Relaxed surfaces of TaMn (Pm-3m)

Miller indices refer to the conventional cell with roughly a = 3.0 Å. A slab's termination, or an adsorbate's site, needn't be the most stable one. Unless it was free, the lattice is the bulk crystal's, which may come from another functional.

A (110) slab (7 Mn and 7 Ta atoms), relaxed in r2SCAN:
14
Lattice="3.045 0 0 0 4.3063 0 0 0 27.819" pbc="T T F"
Ta 0 2.153 7.468
Mn 1.523 0 7.605
Ta 0 0 9.592
Mn 1.523 2.153 9.601
Mn 1.523 0 11.768
Ta 0 2.153 11.759
Ta 0 0 13.909
Mn 1.523 2.153 13.909
Mn 1.523 0 16.05
Ta 0 2.153 16.06
Ta 0 0 18.227
Mn 1.523 2.153 18.217
Mn 1.523 0 20.214
Ta 0 2.153 20.351

A (211) slab (13 Mn and 13 Ta atoms), relaxed in r2SCAN:
26
Lattice="4.3063 0 0 0 5.2741 0 0 0 29.8175" pbc="T T F"
Ta 0 1.688 7.594
Mn 0 4.453 7.661
Ta 2.153 5.245 8.63
Mn 2.153 2.566 8.722
Mn 0 0.911 9.926
Ta 0 3.544 9.919
Ta 2.153 1.756 11.172
Mn 2.153 4.406 11.177
Ta 0 0.001 12.433
Mn 0 2.638 12.432
Mn 2.153 0.876 13.667
Ta 2.153 3.512 13.664
Ta 0 1.758 14.909
Mn 0 4.395 14.909
Ta 2.153 0.004 16.153
Mn 2.153 2.64 16.15
Mn 0 0.878 17.386
Ta 0 3.515 17.385
Ta 2.153 1.76 18.646
Mn 2.153 4.384 18.641
Mn 0 2.605 19.891
Ta 0 5.246 19.899
Mn 2.153 0.95 21.095
Ta 2.153 3.545 21.187
Ta 0 1.828 22.223
Mn 0 4.337 22.156

A (111) slab (9 Mn and 9 Ta atoms), relaxed in r2SCAN with the first 8 atoms held:
18
Lattice="4.3063 0 0 2.1532 3.7294 0 0 0 29.8434" pbc="T T F"
Mn 4.306 2.486 11.845
Ta 0 0 12.724
Mn 2.153 1.243 13.603
Ta 4.306 2.486 14.482
Mn 0 0 15.361
Ta 2.153 1.243 16.24
Mn 4.306 2.486 17.119
Ta 0 0 17.998
Ta 0 0 7.624
Mn 2.153 1.243 8.428
Ta 4.306 2.486 9.144
Mn 0 0 10.052
Ta 2.153 1.243 10.959
Mn 2.153 1.243 18.892
Ta 4.306 2.486 19.794
Mn 0 0 20.612
Ta 2.153 1.243 21.452
Mn 4.306 2.486 22.151

A (210) slab (12 Mn and 12 Ta atoms), relaxed in r2SCAN with the first 10 atoms held:
24
Lattice="3.045 0 0 0 6.8089 0 0 0 30.5604" pbc="T T F"
Mn 1.523 0.681 12.216
Ta 0 2.724 12.897
Mn 1.523 4.766 13.578
Ta 0 0 14.259
Mn 1.523 2.043 14.94
Ta 0 4.085 15.621
Mn 1.523 6.128 16.302
Ta 0 1.362 16.982
Mn 1.523 3.404 17.663
Ta 0 5.447 18.344
Ta 0 0.15 7.582
Mn 1.523 1.947 8.282
Ta 0 4.023 8.738
Mn 1.523 6.104 9.448
Ta 0 1.369 10.212
Mn 1.523 3.427 10.827
Ta 0 5.436 11.513
Mn 1.523 0.668 18.999
Ta 0 2.709 19.721
Mn 1.523 4.76 20.347
Ta 0 0.002 21.125
Mn 1.523 2.111 21.646
Ta 0 4.07 22.393
Mn 1.523 5.935 22.878
